Relaxed structures from a DFT study of Ge on Co's site at the prismatic ⟨a⟩ edge dislocation in Co (P63/mmc)

They can include metastable forms and reference structures, such as a clean host or a free molecule. Learned potentials proposed many of the starting structures, and made any amorphous part.

The defect in the dipole's cell (Co647Ge, net moment 1069.9 μB), relaxed in RPBE with the first 412 atoms held:
648
Lattice="34.2018 0 0 1.196 26.1624 0 0 0 8.156" pbc="T T T"
Co 15.282 1.448 0.001
Co 33.582 1.363 0.001
Co 2.027 1.491 0.001
Co 4.681 1.609 0.001
Co 12.645 1.569 0.001
Co 7.336 1.68 0.001
Co 10.004 1.654 0.001
Co 32.184 3.433 0.001
Co 0.604 3.548 0.001
Co 16.681 3.523 0.001
Co 14.055 3.643 0.001
Co 3.256 3.677 0.001
Co 5.948 3.788 0.001
Co 8.689 3.794 0.001
Co 11.393 3.764 0.001
Co 20.625 5.539 0.001
Co 23.17 5.476 0.001
Co 25.712 5.454 0
Co 28.258 5.478 0
Co 30.814 5.542 0
Co 18.069 5.632 0.001
Co 33.387 5.639 0
Co 15.489 5.74 0.001
Co 1.791 5.756 0
Co 4.462 5.893 0
Co 12.86 5.859 0.001
Co 7.307 5.96 0.001
Co 10.089 5.976 0.001
Co 24.451 7.643 0
Co 26.961 7.641 0
Co 21.945 7.691 0.001
Co 29.471 7.686 0
Co 19.448 7.778 0.001
Co 31.973 7.774 0
Co 16.964 7.889 0.001
Co 34.456 7.896 0.001
Co 14.511 8.026 0.001
Co 2.693 8.055 0.001
Co 12.108 8.194 0.001
Co 5.075 8.252 0.001
Co 7.418 8.374 0.002
Co 9.756 8.363 0.001
Co 25.699 9.824 0
Co 28.177 9.848 0
Co 20.755 9.941 0.001
Co 23.222 9.857 0
Co 30.647 9.928 0
Co 33.101 10.05 0.001
Co 18.301 10.056 0.001
Co 1.332 10.203 0.001
Co 15.864 10.191 0.001
Co 13.442 10.341 0.001
Co 3.75 10.373 0.001
Co 6.172 10.517 0.001
Co 11.025 10.488 0.001
Co 8.597 10.565 0.001
Co 19.579 12.227 0.001
Co 31.811 12.207 0.001
Co 17.148 12.363 0.001
Co 34.24 12.359 0.001
Co 2.466 12.515 0.001
Co 14.72 12.501 0.001
Co 4.905 12.645 0.001
Co 12.286 12.629 0.001
Co 7.365 12.718 0.001
Co 9.833 12.71 0.001
Co 1.202 14.665 0.001
Co 15.973 14.668 0.001
Co 3.648 14.791 0.001
Co 13.531 14.785 0.001
Co 6.114 14.875 0.001
Co 8.594 14.902 0.001
Co 11.071 14.87 0.001
Co 2.369 16.935 0.001
Co 14.794 16.94 0.001
Co 4.845 17.024 0.001
Co 12.322 17.026 0.001
Co 7.337 17.072 0.001
Co 9.833 17.072 0.001
Co 3.535 19.158 0.001
Co 6.054 19.223 0.001
Co 8.577 19.248 0.001
Co 11.097 19.229 0.001
Co 13.61 19.169 0.001
Co 2.163 21.256 0.001
Co 4.732 21.344 0.001
Co 14.95 21.284 0.001
Co 7.291 21.399 0.001
Co 9.845 21.406 0.001
Co 12.396 21.365 0.001
Co 3.377 23.429 0.001
Co 5.975 23.517 0.001
Co 11.141 23.542 0.001
Co 13.726 23.47 0.001
Co 8.561 23.56 0.001
Co 1.986 25.481 0.001
Co 15.089 25.548 0.001
Co 4.62 25.599 0.001
Co 12.473 25.646 0.001
Co 7.243 25.683 0.001
Co 9.857 25.705 0.001
Co 0.731 0.806 2.04
Co 3.376 0.924 2.04
Co 13.939 0.867 2.04
Co 6.025 1.021 2.04
Co 8.662 1.047 2.04
Co 11.309 0.97 2.04
Co 30.901 2.732 2.04
Co 17.96 2.802 2.04
Co 33.513 2.845 2.04
Co 15.352 2.922 2.04
Co 1.942 2.969 2.04
Co 12.724 3.042 2.04
Co 4.597 3.087 2.04
Co 10.064 3.137 2.04
Co 7.308 3.195 2.04
Co 21.884 4.802 2.04
Co 26.988 4.764 2.04
Co 29.547 4.817 2.04
Co 19.329 4.884 2.04
Co 32.116 4.905 2.04
Co 0.498 5.011 2.04
Co 16.766 4.986 2.04
Co 3.113 5.12 2.04
Co 14.178 5.092 2.04
Co 5.794 5.2 2.04
Co 8.76 5.176 2.04
Co 11.54 5.184 2.04
Co 23.183 6.936 2.039
Co 25.704 6.915 2.039
Co 28.227 6.94 2.039
Co 20.671 6.998 2.04
Co 30.746 7.003 2.039
Co 18.172 7.089 2.04
Co 33.251 7.098 2.04
Co 1.523 7.213 2.04
Co 15.695 7.195 2.04
Co 3.937 7.349 2.04
Co 13.263 7.314 2.04
Co 10.896 7.438 2.04
Co 6.281 7.463 2.041
Co 8.582 7.479 2.041
Co 21.96 9.141 2.04
Co 24.448 9.093 2.039
Co 26.944 9.091 2.039
Co 29.437 9.137 2.039
Co 19.489 9.227 2.04
Co 31.914 9.225 2.04
Co 17.037 9.339 2.04
Co 34.367 9.346 2.04
Co 2.593 9.495 2.04
Co 14.605 9.47 2.04
Co 12.192 9.616 2.04
Co 5.001 9.655 2.04
Co 9.791 9.741 2.04
Co 7.399 9.761 2.041
Co 28.169 11.288 2.039
Co 20.752 11.383 2.04
Co 30.635 11.369 2.039
Co 18.31 11.501 2.04
Co 33.081 11.494 2.04
Co 1.31 11.644 2.04
Co 15.879 11.634 2.04
Co 3.734 11.798 2.04
Co 13.454 11.774 2.04
Co 6.161 11.919 2.04
Co 11.028 11.897 2.04
Co 8.596 11.958 2.04
Co 17.136 13.806 2.04
Co 34.246 13.8 2.04
Co 14.705 13.942 2.04
Co 2.472 13.952 2.04
Co 4.911 14.076 2.04
Co 7.362 14.142 2.04
Co 9.819 14.136 2.04
Co 12.267 14.062 2.04
Co 1.183 16.109 2.04
Co 15.982 16.112 2.04
Co 3.635 16.233 2.04
Co 13.528 16.227 2.04
Co 6.105 16.314 2.04
Co 8.584 16.34 2.04
Co 11.061 16.309 2.04
Co 2.308 18.386 2.04
Co 14.834 18.39 2.04
Co 4.811 18.475 2.04
Co 7.321 18.523 2.04
Co 9.83 18.522 2.04
Co 12.336 18.475 2.04
Co 3.465 20.619 2.04
Co 13.654 20.628 2.04
Co 6.022 20.685 2.04
Co 8.568 20.71 2.04
Co 11.11 20.689 2.04
Co 2.094 22.727 2.04
Co 4.695 22.818 2.04
Co 12.416 22.836 2.04
Co 14.999 22.752 2.04
Co 7.276 22.873 2.04
Co 9.846 22.879 2.04
Co 34.897 24.797 2.04
Co 3.33 24.912 2.04
Co 5.953 25.005 2.04
Co 8.555 25.049 2.04
Co 11.148 25.03 2.04
Co 13.756 24.95 2.04
Co 15.282 1.448 4.079
Co 33.582 1.363 4.079
Co 2.027 1.491 4.079
Co 4.681 1.609 4.079
Co 12.645 1.569 4.079
Co 7.336 1.68 4.079
Co 10.004 1.654 4.079
Co 32.184 3.433 4.079
Co 0.604 3.548 4.078
Co 16.681 3.523 4.079
Co 14.055 3.643 4.079
Co 3.256 3.677 4.079
Co 5.948 3.788 4.079
Co 8.689 3.794 4.079
Co 11.393 3.764 4.079
Co 20.625 5.539 4.079
Co 23.17 5.476 4.079
Co 25.712 5.454 4.078
Co 28.258 5.478 4.078
Co 30.814 5.542 4.078
Co 18.069 5.632 4.079
Co 33.387 5.639 4.078
Co 15.489 5.74 4.079
Co 1.791 5.756 4.078
Co 4.462 5.893 4.078
Co 12.86 5.859 4.079
Co 7.307 5.96 4.079
Co 10.089 5.976 4.079
Co 24.451 7.643 4.078
Co 26.961 7.641 4.078
Co 21.945 7.691 4.079
Co 29.471 7.686 4.078
Co 19.448 7.778 4.079
Co 31.973 7.774 4.078
Co 16.964 7.889 4.079
Co 34.456 7.897 4.079
Co 14.511 8.026 4.079
Co 2.693 8.055 4.079
Co 12.108 8.194 4.079
Co 5.075 8.252 4.079
Co 7.418 8.374 4.08
Co 9.756 8.363 4.079
Co 25.699 9.824 4.078
Co 28.177 9.848 4.078
Co 20.755 9.941 4.079
Co 23.222 9.857 4.078
Co 30.647 9.928 4.078
Co 33.101 10.05 4.079
Co 18.301 10.056 4.079
Co 1.332 10.203 4.079
Co 15.864 10.191 4.079
Co 13.442 10.341 4.079
Co 3.75 10.373 4.079
Co 6.172 10.517 4.079
Co 11.025 10.488 4.079
Co 8.597 10.565 4.079
Co 19.579 12.227 4.079
Co 31.811 12.207 4.079
Co 17.148 12.363 4.079
Co 34.24 12.359 4.079
Co 2.466 12.515 4.079
Co 14.72 12.501 4.079
Co 4.905 12.645 4.079
Co 12.286 12.629 4.079
Co 7.365 12.718 4.079
Co 9.833 12.71 4.079
Co 1.202 14.665 4.079
Co 15.973 14.668 4.079
Co 3.648 14.791 4.079
Co 13.531 14.785 4.079
Co 6.114 14.875 4.079
Co 8.594 14.902 4.079
Co 11.071 14.87 4.079
Co 2.369 16.935 4.079
Co 14.794 16.94 4.079
Co 4.845 17.024 4.079
Co 12.322 17.026 4.079
Co 7.337 17.072 4.079
Co 9.833 17.072 4.079
Co 3.535 19.158 4.079
Co 6.054 19.223 4.079
Co 8.577 19.248 4.079
Co 11.097 19.229 4.079
Co 13.61 19.169 4.079
Co 2.163 21.256 4.079
Co 4.732 21.344 4.079
Co 14.95 21.284 4.079
Co 7.291 21.399 4.079
Co 9.845 21.406 4.079
Co 12.396 21.365 4.079
Co 3.377 23.429 4.079
Co 5.975 23.517 4.079
Co 11.141 23.542 4.079
Co 13.726 23.47 4.079
Co 8.561 23.56 4.079
Co 1.986 25.481 4.079
Co 15.089 25.548 4.079
Co 4.62 25.599 4.079
Co 12.473 25.646 4.079
Co 7.243 25.683 4.079
Co 9.857 25.705 4.079
Co 0.731 0.806 6.118
Co 3.376 0.924 6.118
Co 13.939 0.867 6.118
Co 6.025 1.021 6.118
Co 8.662 1.047 6.118
Co 11.309 0.97 6.118
Co 30.901 2.732 6.118
Co 17.96 2.802 6.118
Co 33.513 2.845 6.118
Co 15.352 2.922 6.118
Co 1.942 2.969 6.118
Co 12.724 3.042 6.118
Co 4.597 3.087 6.118
Co 10.064 3.137 6.118
Co 7.308 3.195 6.118
Co 21.884 4.802 6.118
Co 26.988 4.764 6.118
Co 29.547 4.817 6.118
Co 19.329 4.884 6.118
Co 32.116 4.905 6.118
Co 0.498 5.011 6.118
Co 16.766 4.986 6.118
Co 3.113 5.12 6.118
Co 14.178 5.092 6.118
Co 5.794 5.2 6.118
Co 8.76 5.176 6.118
Co 11.54 5.184 6.118
Co 23.183 6.936 6.117
Co 25.704 6.915 6.117
Co 28.227 6.94 6.117
Co 20.671 6.998 6.118
Co 30.746 7.003 6.117
Co 18.172 7.089 6.118
Co 33.251 7.098 6.118
Co 1.523 7.213 6.118
Co 15.695 7.195 6.118
Co 3.937 7.349 6.118
Co 13.263 7.314 6.118
Co 10.896 7.438 6.118
Co 6.281 7.463 6.119
Co 8.582 7.479 6.119
Co 21.96 9.141 6.118
Co 24.448 9.093 6.117
Co 26.944 9.091 6.117
Co 29.437 9.137 6.117
Co 19.489 9.227 6.118
Co 31.914 9.225 6.118
Co 17.037 9.339 6.118
Co 34.367 9.346 6.118
Co 2.593 9.495 6.118
Co 14.605 9.47 6.118
Co 12.192 9.616 6.118
Co 5.001 9.655 6.118
Co 9.791 9.741 6.118
Co 7.399 9.761 6.119
Co 28.169 11.288 6.117
Co 20.752 11.383 6.118
Co 30.635 11.369 6.117
Co 18.31 11.501 6.118
Co 33.081 11.494 6.118
Co 1.31 11.644 6.118
Co 15.879 11.634 6.118
Co 3.734 11.798 6.118
Co 13.454 11.774 6.118
Co 6.161 11.919 6.118
Co 11.028 11.897 6.118
Co 8.596 11.958 6.118
Co 17.136 13.806 6.118
Co 34.246 13.8 6.118
Co 14.705 13.942 6.118
Co 2.472 13.952 6.118
Co 4.911 14.076 6.118
Co 7.362 14.142 6.118
Co 9.819 14.136 6.118
Co 12.267 14.062 6.118
Co 1.183 16.109 6.118
Co 15.982 16.112 6.118
Co 3.635 16.233 6.118
Co 13.528 16.227 6.118
Co 6.105 16.314 6.118
Co 8.584 16.34 6.118
Co 11.061 16.309 6.118
Co 2.308 18.386 6.118
Co 14.834 18.39 6.118
Co 4.811 18.475 6.118
Co 7.321 18.523 6.118
Co 9.83 18.522 6.118
Co 12.336 18.475 6.118
Co 3.465 20.619 6.118
Co 13.654 20.628 6.118
Co 6.022 20.685 6.118
Co 8.568 20.71 6.118
Co 11.11 20.689 6.118
Co 2.094 22.727 6.118
Co 4.695 22.818 6.118
Co 12.416 22.836 6.118
Co 14.999 22.752 6.118
Co 7.276 22.873 6.118
Co 9.846 22.879 6.118
Co 34.897 24.797 6.118
Co 3.33 24.912 6.118
Co 5.953 25.005 6.118
Co 8.555 25.049 6.118
Co 11.148 25.03 6.118
Co 13.756 24.95 6.118
Co 23.133 1.133 0.001
Co 25.726 1.113 0.001
Co 20.522 1.219 0.001
Co 28.33 1.161 0.001
Co 17.907 1.326 0.001
Co 30.951 1.252 0.001
Co 21.864 3.329 0.001
Co 24.434 3.285 0.001
Co 27.003 3.291 0.001
Co 29.584 3.344 0.001
Co 19.28 3.415 0.001
Co 24.465 12.028 0
Co 26.921 12.021 0
Co 22.016 12.103 0.001
Co 29.372 12.086 0
Co 25.688 14.206 0
Co 28.121 14.245 0
Co 23.254 14.265 0
Co 20.829 14.392 0.001
Co 30.549 14.364 0
Co 18.403 14.534 0.001
Co 32.973 14.515 0.001
Co 24.489 16.421 0
Co 26.881 16.412 0
Co 22.09 16.548 0.001
Co 29.28 16.509 0
Co 19.676 16.697 0.001
Co 31.69 16.665 0.001
Co 17.245 16.829 0.001
Co 34.118 16.812 0.001
Co 23.368 18.715 0.001
Co 28.004 18.704 0
Co 21.005 18.848 0.001
Co 30.35 18.811 0.001
Co 32.762 18.946 0.001
Co 18.581 18.974 0.001
Co 1.032 19.061 0.001
Co 16.107 19.08 0.001
Co 22.685 20.969 0.001
Ge 25.506 20.985 0.001
Co 28.582 20.954 0.001
Co 31.185 21.042 0.001
Co 20.094 21.075 0.001
Co 17.509 21.185 0.001
Co 33.788 21.15 0.001
Co 24.181 23.043 0.001
Co 27.024 22.974 0.001
Co 21.549 23.131 0.001
Co 29.701 23.092 0.001
Co 18.923 23.249 0.001
Co 32.345 23.198 0.001
Co 34.969 23.318 0.001
Co 16.317 23.368 0.001
Co 25.622 25.109 0.001
Co 28.255 25.139 0.001
Co 22.974 25.193 0.001
Co 30.909 25.245 0.001
Co 20.339 25.302 0.001
Co 17.71 25.426 0.001
Co 33.551 25.359 0.001
Co 21.805 0.518 2.039
Co 24.423 0.457 2.04
Co 27.039 0.479 2.039
Co 19.189 0.621 2.04
Co 29.661 0.565 2.04
Co 16.567 0.745 2.04
Co 32.293 0.681 2.04
Co 23.138 2.621 2.04
Co 25.718 2.603 2.04
Co 28.304 2.646 2.04
Co 20.553 2.698 2.04
Co 24.435 4.758 2.04
Co 23.212 11.295 2.039
Co 25.689 11.262 2.039
Co 26.918 13.444 2.039
Co 21.995 13.536 2.039
Co 24.449 13.453 2.039
Co 29.377 13.517 2.039
Co 31.817 13.646 2.04
Co 19.562 13.667 2.04
Co 25.683 15.594 2.039
Co 28.109 15.647 2.039
Co 23.253 15.674 2.039
Co 20.837 15.826 2.04
Co 30.531 15.789 2.04
Co 18.417 15.977 2.04
Co 32.95 15.956 2.04
Co 24.52 17.79 2.038
Co 26.86 17.786 2.039
Co 29.203 17.914 2.037
Co 22.167 17.971 2.038
Co 19.765 18.142 2.041
Co 31.588 18.104 2.041
Co 17.314 18.279 2.04
Co 34.028 18.261 2.04
Co 21.404 20.306 2.044
Co 29.843 20.267 2.047
Co 18.783 20.428 2.039
Co 32.498 20.401 2.04
Co 16.208 20.537 2.04
Co 35.097 20.52 2.04
Co 22.872 22.405 2.047
Co 28.359 22.38 2.05
Co 20.216 22.526 2.039
Co 31.036 22.486 2.039
Co 17.595 22.647 2.04
Co 33.679 22.612 2.04
Co 24.275 24.513 2.04
Co 26.95 24.486 2.039
Co 21.631 24.599 2.04
Co 29.607 24.558 2.041
Co 18.995 24.723 2.04
Co 32.256 24.673 2.04
Co 16.37 24.844 2.04
Co 24.142 20.168 2.083
Co 27.039 20.194 2.066
Co 25.6 22.376 2.069
Co 23.132 1.134 4.079
Co 25.726 1.114 4.079
Co 20.523 1.217 4.079
Co 28.328 1.159 4.079
Co 17.908 1.325 4.079
Co 30.95 1.251 4.079
Co 21.864 3.33 4.079
Co 24.434 3.285 4.079
Co 27.003 3.291 4.079
Co 29.584 3.344 4.079
Co 19.28 3.415 4.079
Co 24.464 12.027 4.078
Co 26.921 12.02 4.078
Co 22.016 12.103 4.079
Co 29.372 12.086 4.078
Co 25.688 14.202 4.078
Co 28.121 14.245 4.078
Co 23.255 14.266 4.078
Co 20.829 14.392 4.079
Co 30.549 14.363 4.079
Co 18.404 14.534 4.079
Co 32.973 14.516 4.079
Co 24.492 16.418 4.078
Co 26.881 16.402 4.078
Co 22.089 16.548 4.079
Co 29.28 16.509 4.078
Co 19.677 16.698 4.079
Co 31.689 16.665 4.079
Co 17.245 16.829 4.079
Co 34.117 16.812 4.079
Co 23.381 18.711 4.078
Co 25.692 18.693 4.077
Co 27.994 18.694 4.078
Co 30.343 18.812 4.079
Co 21.015 18.853 4.079
Co 32.759 18.946 4.079
Co 18.583 18.974 4.079
Co 1.031 19.061 4.079
Co 16.108 19.08 4.079
Co 22.732 20.976 4.079
Co 25.536 20.99 4.08
Co 28.505 20.959 4.08
Co 31.179 21.043 4.079
Co 20.094 21.077 4.079
Co 33.786 21.15 4.079
Co 17.511 21.184 4.079
Co 24.214 23.028 4.079
Co 26.985 22.974 4.079
Co 21.552 23.126 4.079
Co 29.697 23.08 4.079
Co 18.924 23.248 4.079
Co 32.343 23.196 4.079
Co 34.968 23.317 4.079
Co 16.318 23.368 4.079
Co 25.62 25.115 4.079
Co 28.258 25.142 4.079
Co 22.973 25.194 4.079
Co 30.908 25.242 4.079
Co 20.339 25.302 4.079
Co 17.71 25.426 4.079
Co 33.55 25.358 4.079
Co 21.805 0.518 6.119
Co 24.424 0.457 6.118
Co 27.039 0.479 6.119
Co 19.189 0.621 6.118
Co 29.661 0.565 6.118
Co 16.566 0.745 6.118
Co 32.293 0.681 6.118
Co 23.138 2.621 6.118
Co 25.718 2.603 6.118
Co 28.304 2.646 6.118
Co 20.553 2.697 6.118
Co 24.435 4.758 6.118
Co 23.212 11.295 6.117
Co 25.689 11.262 6.117
Co 26.918 13.444 6.117
Co 21.995 13.536 6.118
Co 24.449 13.453 6.117
Co 29.377 13.517 6.117
Co 31.817 13.646 6.118
Co 19.562 13.667 6.118
Co 25.683 15.593 6.117
Co 28.109 15.647 6.117
Co 23.253 15.674 6.117
Co 20.837 15.826 6.118
Co 30.531 15.789 6.118
Co 18.417 15.978 6.118
Co 32.95 15.956 6.118
Co 24.52 17.79 6.117
Co 26.86 17.786 6.116
Co 29.204 17.914 6.12
Co 22.167 17.971 6.119
Co 19.765 18.142 6.117
Co 31.588 18.104 6.117
Co 17.315 18.279 6.118
Co 34.028 18.261 6.118
Co 24.141 20.168 6.074
Co 27.037 20.194 6.093
Co 21.403 20.306 6.114
Co 29.843 20.267 6.112
Co 18.783 20.428 6.118
Co 32.499 20.401 6.118
Co 16.208 20.537 6.118
Co 35.097 20.52 6.118
Co 22.872 22.405 6.111
Co 25.6 22.377 6.089
Co 28.359 22.38 6.109
Co 20.216 22.526 6.118
Co 31.036 22.485 6.119
Co 17.595 22.647 6.118
Co 33.679 22.612 6.118
Co 24.275 24.513 6.118
Co 26.95 24.485 6.119
Co 21.631 24.599 6.117
Co 29.607 24.558 6.117
Co 18.994 24.723 6.118
Co 32.256 24.673 6.118
Co 16.37 24.844 6.118
Co 25.693 18.661 8.155
